Relaxed crystal structures

K5CuSb2 (P63/mmc), relaxed in r2SCAN+rVV10:
{"group": "P6_3/mmc", "cell": {"a": 5.94, "c": 19.851}, "sites": [["K", "2c", "1/3", "2/3", 0.25], ["K", "4e", 0, 0, 0.1494], ["K", "4f", "1/3", "2/3", 0.0509], ["Cu", "2d", "1/3", "2/3", 0.75], ["Sb", "4f", "1/3", "2/3", 0.6255]]}

Cs3K2AuSb2 (P63/mmc), relaxed in r2SCAN+rVV10:
{"group": "P6_3/mmc", "cell": {"a": 6.116, "c": 21.749}, "sites": [["Cs", "2c", "1/3", "2/3", 0.25], ["K", "4e", 0, 0, 0.1549], ["Cs", "4f", "1/3", "2/3", 0.0483], ["Au", "2d", "1/3", "2/3", 0.75], ["Sb", "4f", "1/3", "2/3", 0.6281]]}

Cs3K2AuSb2 (P63/mmc), relaxed in r2SCAN+rVV10:
{"group": "P6_3/mmc", "cell": {"a": 6.319, "c": 20.302}, "sites": [["Cs", "2c", "1/3", "2/3", 0.25], ["Cs", "4e", 0, 0, 0.1522], ["K", "4f", "1/3", "2/3", 0.0496], ["Au", "2d", "1/3", "2/3", 0.75], ["Sb", "4f", "1/3", "2/3", 0.6185]]}

NaMo2Te4F (P63/mmc), relaxed in r2SCAN+rVV10:
{"group": "P6_3/mmc", "cell": {"a": 3.572, "c": 34.884}, "sites": [["Na", "2c", "1/3", "2/3", 0.25], ["Mo", "4e", 0, 0, 0.1033], ["Te", "4f", "1/3", "2/3", 0.0522], ["F", "2d", "1/3", "2/3", 0.75], ["Te", "4f", "1/3", "2/3", 0.1543]]}

LiMo2Te4F (P63/mmc), relaxed in r2SCAN+rVV10:
{"group": "P6_3/mmc", "cell": {"a": 3.492, "c": 34.358}, "sites": [["Li", "2c", "1/3", "2/3", 0.25], ["Mo", "4e", 0, 0, 0.1068], ["Te", "4f", "1/3", "2/3", 0.0541], ["F", "2d", "1/3", "2/3", 0.75], ["Te", "4f", "1/3", "2/3", 0.1595]]}

LiBa2Mg2Sb3 (P63/mmc), relaxed in r2SCAN+rVV10:
{"group": "P6_3/mmc", "cell": {"a": 4.815, "c": 25.451}, "sites": [["Li", "2c", "1/3", "2/3", 0.25], ["Ba", "4e", 0, 0, 0.1588], ["Sb", "4f", "1/3", "2/3", 0.0739], ["Sb", "2d", "1/3", "2/3", 0.75], ["Mg", "4f", "1/3", "2/3", 0.5397]]}

Ba2Mg3GeSb2 (P63/mmc), relaxed in r2SCAN:
{"group": "P6_3/mmc", "cell": {"a": 4.76, "c": 26.054}, "sites": [["Mg", "2c", "1/3", "2/3", 0.25], ["Ba", "4e", 0, 0, 0.1574], ["Sb", "4f", "1/3", "2/3", 0.0727], ["Ge", "2d", "1/3", "2/3", 0.75], ["Mg", "4f", "1/3", "2/3", 0.5388]]}

NaBa2Mg2Sb2As (P63/mmc), relaxed in r2SCAN:
{"group": "P6_3/mmc", "cell": {"a": 4.855, "c": 24.958}, "sites": [["Na", "2c", "1/3", "2/3", 0.25], ["Ba", "4e", 0, 0, 0.1621], ["Sb", "4f", "1/3", "2/3", 0.0753], ["As", "2d", "1/3", "2/3", 0.75], ["Mg", "4f", "1/3", "2/3", 0.5407]]}

LiBa2Mg2N3 (P63/mmc), relaxed in r2SCAN:
{"group": "P6_3/mmc", "cell": {"a": 3.74, "c": 21.325}, "sites": [["Li", "2c", "1/3", "2/3", 0.25], ["Ba", "4e", 0, 0, 0.1558], ["N", "4f", "1/3", "2/3", 0.0642], ["N", "2d", "1/3", "2/3", 0.75], ["Mg", "4f", "1/3", "2/3", 0.538]]}

Ba2Mg3SiAs2 (P63/mmc), relaxed in r2SCAN+rVV10:
{"group": "P6_3/mmc", "cell": {"a": 4.558, "c": 25.016}, "sites": [["Mg", "2c", "1/3", "2/3", 0.25], ["Ba", "4e", 0, 0, 0.1524], ["As", "4f", "1/3", "2/3", 0.0696], ["Si", "2d", "1/3", "2/3", 0.75], ["Mg", "4f", "1/3", "2/3", 0.5379]]}

K5LiSb2 (P63/mmc), relaxed in r2SCAN:
{"group": "P6_3/mmc", "cell": {"a": 6.065, "c": 20.475}, "sites": [["K", "2c", "1/3", "2/3", 0.25], ["K", "4e", 0, 0, 0.134], ["K", "4f", "1/3", "2/3", 0.0514], ["Li", "2d", "1/3", "2/3", 0.75], ["Sb", "4f", "1/3", "2/3", 0.6229]]}

Cs3Na2LiSb2 (P63/mmc), relaxed in r2SCAN:
{"group": "P6_3/mmc", "cell": {"a": 5.841, "c": 22.503}, "sites": [["Cs", "2c", "1/3", "2/3", 0.25], ["Na", "4e", 0, 0, 0.144], ["Cs", "4f", "1/3", "2/3", 0.0509], ["Li", "2d", "1/3", "2/3", 0.75], ["Sb", "4f", "1/3", "2/3", 0.6335]]}

K3Na2LiSb2 (P63/mmc), relaxed in r2SCAN+rVV10:
{"group": "P6_3/mmc", "cell": {"a": 5.884, "c": 18.96}, "sites": [["K", "2c", "1/3", "2/3", 0.25], ["K", "4e", 0, 0, 0.1155], ["Na", "4f", "1/3", "2/3", 0.0484], ["Li", "2d", "1/3", "2/3", 0.75], ["Sb", "4f", "1/3", "2/3", 0.6141]]}

CsK4LiSb2 (P63/mmc), relaxed in r2SCAN+rVV10:
{"group": "P6_3/mmc", "cell": {"a": 6.104, "c": 20.426}, "sites": [["Cs", "2c", "1/3", "2/3", 0.25], ["K", "4e", 0, 0, 0.1282], ["K", "4f", "1/3", "2/3", 0.0506], ["Li", "2d", "1/3", "2/3", 0.75], ["Sb", "4f", "1/3", "2/3", 0.6216]]}
